Relaxed structures from a DFT study of an N vacancy near the interface of Si2N2O on Si(001)

They can include metastable forms and reference structures, such as a clean host or a free molecule. Learned potentials proposed many of the starting structures, and made any amorphous part.

A reaction's end (H10N49O25Si161, charge +1), relaxed in HSE06:
245
Lattice="11.5491 0 0 0 11.5491 0 -0.0578 0.2343 28.0609" pbc="T T T"
O 7.348 7.481 0.099
N 11.328 0.227 0.16
N 3.504 3.334 0.374
Si 9.496 3.902 0.723
Si 6.544 11.491 0.665
Si 1.378 0.334 0.896
Si 5.104 3.698 0.934
Si 5.884 7.643 0.855
Si 1.362 7.776 0.906
Si 9.707 0.102 0.98
Si 10.475 7.81 1.01
Si 2.08 4.023 1.151
Si 1.889 9.814 2.047
Si 5.814 1.81 2.114
Si 9.62 5.868 2.085
Si 5.962 9.655 2.096
Si 5.58 5.721 2.182
Si 9.529 2.061 2.256
Si 9.757 9.685 2.259
Si 1.668 2.088 2.417
Si 1.919 5.989 2.365
Si 7.639 5.824 3.445
Si 3.896 9.77 3.376
Si 3.806 1.922 3.487
Si 7.625 1.996 3.596
Si 11.47 5.784 3.6
Si 7.783 9.63 3.572
Si 0.089 9.759 3.625
Si 3.824 5.94 3.69
Si 11.358 2.053 3.751
Si 7.695 0.042 4.917
Si 3.826 0.055 4.889
Si 3.831 3.891 4.867
Si 7.667 3.949 4.897
Si 7.679 7.715 4.912
Si 11.528 7.775 4.918
Si 3.862 7.911 4.911
Si 11.507 0.088 5.021
Si 11.473 3.96 5.055
Si 1.923 0.086 6.299
Si 5.753 0.077 6.261
Si 9.572 0.062 6.344
Si 1.927 3.909 6.272
Si 5.739 3.952 6.252
Si 9.535 3.953 6.342
Si 1.921 7.801 6.268
Si 5.764 7.819 6.296
Si 9.598 7.764 6.298
Si 5.758 2.027 7.615
Si 1.936 5.845 7.61
Si 5.729 5.862 7.635
Si 1.919 2.013 7.654
Si 9.571 2.014 7.676
Si 9.58 5.859 7.694
Si 1.894 9.712 7.654
Si 5.757 9.738 7.664
Si 9.57 9.689 7.689
Si 3.843 2.045 8.998
Si 7.647 2.028 9.031
Si 11.526 2.023 8.998
Si 0.008 5.823 8.98
Si 3.818 5.842 9.013
Si 7.64 5.862 9.029
Si 3.823 9.732 9.019
Si 11.526 9.706 9.02
Si 7.65 9.736 9.057
Si 0.003 7.742 10.326
Si 3.82 7.776 10.335
Si 3.834 0.144 10.363
Si 7.651 0.128 10.415
Si 11.526 0.112 10.359
Si -0.008 3.925 10.396
Si 3.809 3.932 10.417
Si 7.645 3.94 10.419
Si 7.636 7.788 10.373
Si 9.614 7.753 11.643
Si 9.612 0.117 11.725
Si 1.909 0.188 11.715
Si 5.707 7.747 11.721
Si 1.915 7.778 11.701
Si 5.714 0.137 11.781
Si 1.89 3.94 11.818
Si 5.715 3.925 11.803
Si 9.605 3.939 11.752
Si 5.683 9.69 13.013
Si 9.635 9.674 12.965
Si 1.908 9.77 12.95
Si 9.623 2.017 13.136
Si 1.914 5.905 13.141
Si 5.715 5.854 13.147
Si 9.577 5.893 13.073
Si 1.883 2.025 13.243
Si 5.724 2.034 13.239
Si 7.67 9.555 14.21
Si 0.025 9.844 14.299
Si 11.492 6.051 14.421
Si 3.746 9.692 14.366
Si 7.726 1.967 14.52
Si 7.667 5.79 14.461
Si 11.483 2.125 14.621
Si 3.819 5.851 14.569
Si 3.789 2.046 14.685
Si 7.667 11.391 15.583
Si 7.613 7.755 15.721
Si -0.005 8.053 15.742
Si -0.025 4.219 15.842
Si 3.712 7.853 15.827
Si 7.802 3.908 15.896
Si 3.907 11.476 15.876
Si 11.359 11.591 15.868
Si 3.802 4.014 16.114
Si 9.547 8.24 16.923
Si 5.906 10.671 16.933
Si 1.84 11.673 17.018
Si 5.677 8.139 17.053
Si 5.902 3.654 17.247
Si 9.344 11.139 17.183
Si 9.706 4.433 17.306
Si 1.769 4.596 17.333
Si 1.792 7.827 17.27
O 9.295 1.011 18.025
N 9.088 9.611 18.044
N 1.647 6.209 18.069
N 6.104 2.176 18.267
H 10.029 3.361 18.267
O 5.38 7.176 18.388
O 1.435 3.478 18.503
Si 9.757 6.576 18.465
N 1.927 0.732 18.576
N 6.327 4.656 18.645
H 4.018 9.378 18.61
Si 6.178 0.496 18.757
H 3.985 8.704 18.934
N 8.258 7.175 19.082
Si 5.52 5.932 19.438
Si 8.867 1.452 19.515
Si 1.711 2.249 19.496
Si 6.661 3.231 19.521
Si 8.301 8.865 19.474
Si 1.678 9.274 19.534
N 4.876 11.252 19.641
Si 3.321 0.339 19.696
Si 1.089 6.461 19.723
N 10.998 6.958 19.675
N 7.517 0.471 19.896
H 7.888 6.698 19.899
O 6.811 9.391 19.915
O 0.102 9.537 19.866
N 3.361 2.047 19.971
N 8.261 3.005 19.987
N 4.12 5.103 20.018
N 2.123 7.808 20.355
O 10.15 1.162 20.454
N 2.477 10.556 20.458
Si 4.136 3.391 20.688
Si 10.85 8.366 20.688
O 5.722 3.077 20.85
N 1.346 5.252 20.835
O 6.278 6.457 20.833
Si 5.53 10.008 20.77
N 9.248 8.813 20.919
N 0.818 2.466 20.994
Si 3.008 5.447 21.265
N 4.738 8.573 21.431
Si 7.509 0.326 21.614
Si 10.843 2.051 21.626
Si 8.441 3.251 21.706
O 10.05 3.478 21.81
Si 3.091 8.093 21.809
Si 1.367 3.862 21.858
N 3.084 3.853 21.906
N 6.05 11.115 22.007
H 7.694 4.421 22.142
Si 5.919 7.431 22.114
O -0.029 8.206 22.16
Si 2.393 10.743 22.161
N 8.732 10.969 22.346
N 8.052 1.756 22.505
N 3.074 6.558 22.535
Si 8.703 9.286 22.476
O 3.615 11.703 22.523
N 7.183 8.466 22.725
O 1.091 11.438 22.77
N 2.576 9.257 22.93
Si 5.083 0.31 23.184
N 10.761 1.394 23.232
Si 9.146 0.699 23.428
N 5.145 2.016 23.37
H 6.041 2.48 23.416
N 0.811 4.231 23.477
N 5.392 6.376 23.476
H 6.803 8.811 23.606
Si 11.105 8.062 23.729
Si 0.833 1.052 23.882
O 7.955 6.048 23.869
N 10.545 6.486 23.939
N 9.742 9.112 23.908
N 2.212 2.102 23.968
Si 3.786 5.958 24.015
Si 3.88 2.6 24.317
N 3.494 4.302 24.459
Si 11.328 5.096 24.45
Si 6.539 5.957 24.624
Si 2.196 9.353 24.597
Si 1.896 3.653 24.703
Si 9.217 5.937 24.829
N 0.896 8.202 24.812
N 5.305 11.352 24.79
H 1.783 10.694 24.882
N 8.515 11.55 24.91
N 9.882 4.353 25.03
H 5.119 10.41 25.104
O 6.556 4.461 25.24
Si 9.21 10.021 25.28
O 0.574 0.676 25.44
N 3.214 6.779 25.421
O 3.451 9.289 25.691
O 6.444 7.103 25.778
N 0.683 5.53 25.891
Si 1.518 6.986 25.875
N 4.132 2.082 25.984
Si 5.408 0.962 26.057
N 6.861 1.936 26.126
O 8.086 9.176 26.102
O 8.921 6.679 26.243
N 9.799 1.727 26.305
O 10.415 10.48 26.276
Si 8.26 0.972 26.371
N 1.63 3.226 26.357
Si 10.98 0.465 26.535
Si 9.766 3.421 26.452
Si 6.878 3.6 26.603
Si 7.705 7.697 26.607
Si 3.546 7.961 26.642
Si 2.948 2.432 27.166
Si 0.797 4.414 27.272
N 8.373 3.855 27.37
N 1.984 7.7 27.382
O 5.466 11.64 27.44
O 5.793 4.205 27.594
N 10.788 3.972 27.702
O 4.711 8.051 27.72
H 10.006 8.185 27.661
O 2.415 1.012 27.805
N 8.146 0.294 28.007

A reaction's end (H10N49O25Si161, charge +1), relaxed in HSE06:
245
Lattice="11.5491 0 0 0 11.5491 0 -0.0578 0.2343 28.0609" pbc="T T T"
O 7.353 7.506 0.094
N 11.325 0.233 0.173
N 3.507 3.335 0.388
Si 9.504 3.912 0.735
Si 6.548 11.502 0.682
Si 1.378 0.337 0.9
Si 5.105 3.701 0.946
Si 5.892 7.644 0.861
Si 1.36 7.773 0.914
Si 9.703 0.101 0.986
Si 10.475 7.804 1.011
Si 2.082 4.022 1.164
Si 1.887 9.809 2.047
Si 5.818 1.81 2.126
Si 9.623 5.866 2.097
Si 5.961 9.652 2.099
Si 5.587 5.72 2.19
Si 9.527 2.059 2.259
Si 9.753 9.676 2.257
Si 1.669 2.082 2.424
Si 1.921 5.986 2.373
Si 3.892 9.751 3.375
Si 3.805 1.906 3.49
Si 7.64 5.807 3.454
Si 7.628 1.982 3.604
Si 11.472 5.768 3.605
Si 7.782 9.61 3.572
Si 0.085 9.74 3.622
Si 3.826 5.925 3.694
Si 11.355 2.033 3.753
Si 3.827 3.872 4.867
Si 7.665 3.93 4.903
Si 7.675 7.694 4.915
Si 11.524 7.755 4.919
Si 3.858 7.891 4.915
Si 3.818 11.58 4.884
Si 7.692 11.567 4.913
Si 11.502 0.063 5.018
Si 11.469 3.939 5.056
Si 5.745 11.587 6.249
Si 1.916 0.052 6.294
Si 1.923 3.879 6.271
Si 5.734 3.92 6.25
Si 9.532 3.922 6.344
Si 9.594 7.732 6.298
Si 1.915 7.77 6.27
Si 5.758 7.785 6.297
Si 9.567 11.575 6.338
Si 1.909 1.976 7.646
Si 5.743 1.983 7.597
Si 1.927 5.81 7.609
Si 5.722 5.825 7.635
Si 9.564 1.974 7.666
Si 9.572 5.825 7.694
Si 1.885 9.678 7.653
Si 5.747 9.702 7.659
Si 9.562 9.653 7.686
Si 3.834 1.993 8.984
Si 7.631 1.967 9.003
Si 11.516 1.973 8.988
Si -0.002 5.777 8.979
Si 3.809 5.795 9.011
Si 7.632 5.813 9.03
Si 3.814 9.687 9.014
Si 7.638 9.688 9.049
Si 11.516 9.663 9.017
Si -0.012 7.696 10.321
Si 3.809 7.73 10.331
Si 3.821 0.096 10.356
Si 3.799 3.873 10.402
Si 7.628 3.862 10.389
Si 11.525 3.869 10.387
Si 7.62 7.742 10.368
Si 7.636 11.627 10.402
Si 11.512 11.614 10.355
Si 9.596 7.697 11.635
Si 1.896 0.13 11.708
Si 9.575 3.836 11.725
Si 1.901 7.722 11.692
Si 5.692 7.699 11.721
Si 9.592 11.606 11.714
Si 1.879 3.861 11.799
Si 5.709 3.852 11.78
Si 5.704 11.635 11.77
Si 1.893 9.711 12.942
Si 9.51 5.793 13.006
Si 5.664 9.647 13.012
Si 9.614 9.62 12.96
Si 1.899 5.827 13.104
Si 5.707 5.779 13.114
Si 9.618 1.93 13.15
Si 1.874 1.955 13.243
Si 5.714 1.975 13.232
Si 7.65 9.518 14.209
Si 11.426 5.873 14.306
Si 0.011 9.762 14.29
Si 3.725 9.652 14.367
Si 7.712 1.919 14.522
Si 7.639 5.744 14.453
Si 3.816 5.754 14.521
Si 11.485 1.984 14.646
Si 3.785 1.963 14.675
Si 11.42 7.858 15.564
Si 7.658 11.35 15.59
Si 7.554 7.718 15.719
Si 11.495 4.101 15.809
Si 3.723 7.759 15.752
Si 7.789 3.87 15.894
Si 3.855 11.429 15.904
Si 11.404 11.451 15.942
Si 3.787 3.929 16.085
Si 1.703 7.447 16.941
Si 9.509 8.179 16.887
Si 5.872 10.67 16.928
Si 5.622 8.154 17.066
Si 5.881 3.652 17.239
Si 9.349 11.101 17.18
Si 1.857 11.476 17.235
Si 1.744 4.448 17.295
Si 9.705 4.394 17.301
H 1.424 8.483 17.945
O 9.308 0.974 18.03
N 1.629 6.048 17.997
N 9.097 9.561 18.025
N 6.087 2.192 18.281
H 10.03 3.323 18.261
H 2.107 10.021 18.268
O 5.328 7.263 18.442
O 1.391 3.442 18.528
Si 9.767 6.561 18.454
N 6.303 4.687 18.622
Si 6.177 0.505 18.748
N 1.96 0.793 18.671
N 8.278 7.146 19.115
Si 5.522 5.979 19.435
Si 8.877 1.472 19.504
Si 6.658 3.268 19.513
Si 8.314 8.847 19.47
Si 1.737 2.27 19.551
Si 1.136 6.518 19.632
N 11.047 7.027 19.606
N 4.869 11.237 19.625
Si 1.708 9.513 19.723
Si 3.353 0.41 19.765
N 7.517 0.498 19.89
H 7.937 6.677 19.948
O 6.84 9.413 19.924
O 0.112 9.623 19.881
N 3.396 2.104 20.047
N 8.26 3.03 19.968
N 4.13 5.153 20.022
N 2.171 7.94 20.261
O 10.162 1.218 20.456
N 2.517 10.701 20.637
Si 4.159 3.462 20.723
Si 10.877 8.394 20.667
N 1.366 5.346 20.807
O 6.287 6.489 20.834
Si 5.553 10.037 20.77
O 5.747 3.152 20.866
N 9.274 8.832 20.91
N 0.829 2.532 21.031
Si 3.021 5.511 21.258
N 4.761 8.62 21.436
Si 7.515 0.362 21.606
Si 10.846 2.112 21.634
Si 8.436 3.286 21.688
O 10.042 3.533 21.803
Si 3.115 8.168 21.795
N 3.085 3.934 21.921
Si 1.368 3.952 21.852
N 6.047 11.166 22.005
H 7.688 4.457 22.121
Si 5.934 7.466 22.112
O -0.002 8.22 22.141
Si 2.435 10.826 22.32
N 8.742 11.005 22.335
N 8.058 1.79 22.495
N 3.083 6.632 22.514
Si 8.723 9.32 22.461
O 3.636 0.215 22.74
N 7.205 8.496 22.719
O 1.089 11.476 22.861
N 2.599 9.287 22.971
Si 5.156 0.36 23.243
N 10.759 1.456 23.241
Si 9.153 0.738 23.422
N 5.18 2.071 23.403
H 6.058 2.565 23.47
N 0.825 4.308 23.474
N 5.396 6.414 23.471
H 6.841 8.825 23.613
Si 11.117 8.089 23.716
Si 0.824 1.131 23.917
O 7.951 6.07 23.863
N 10.539 6.521 23.938
N 9.764 9.152 23.891
N 2.206 2.175 23.979
Si 3.788 6.009 24.001
Si 3.881 2.639 24.326
N 3.511 4.353 24.467
Si 11.325 5.134 24.456
Si 6.538 5.99 24.625
Si 2.201 9.365 24.637
Si 1.906 3.725 24.711
Si 9.212 5.963 24.824
N 0.893 8.22 24.819
N 5.418 11.383 24.832
H 1.766 10.7 24.927
N 8.533 11.586 24.906
N 9.884 4.382 25.034
H 5.215 10.441 25.135
O 6.56 4.5 25.257
Si 9.228 10.054 25.268
N 3.211 6.825 25.408
O 0.583 0.739 25.47
O 3.456 9.325 25.733
O 6.447 7.149 25.767
N 0.688 5.55 25.895
Si 1.518 7.007 25.878
N 4.13 2.098 25.987
Si 5.425 1 26.087
N 6.872 1.973 26.149
O 8.107 9.204 26.091
O 8.916 6.702 26.239
N 9.799 1.757 26.325
O 10.431 10.51 26.267
Si 8.265 0.996 26.377
N 1.644 3.264 26.361
Si 10.982 0.496 26.549
Si 9.768 3.452 26.459
Si 6.886 3.637 26.619
Si 7.711 7.73 26.602
Si 3.547 7.979 26.655
Si 2.945 2.446 27.17
Si 0.803 4.436 27.284
N 8.381 3.893 27.381
N 1.984 7.705 27.39
O 5.453 11.684 27.472
O 5.792 4.224 27.607
N 10.794 3.995 27.709
O 4.711 8.039 27.734
H 10.013 8.173 27.66
O 2.403 1.026 27.802
N 8.146 0.3 28.007
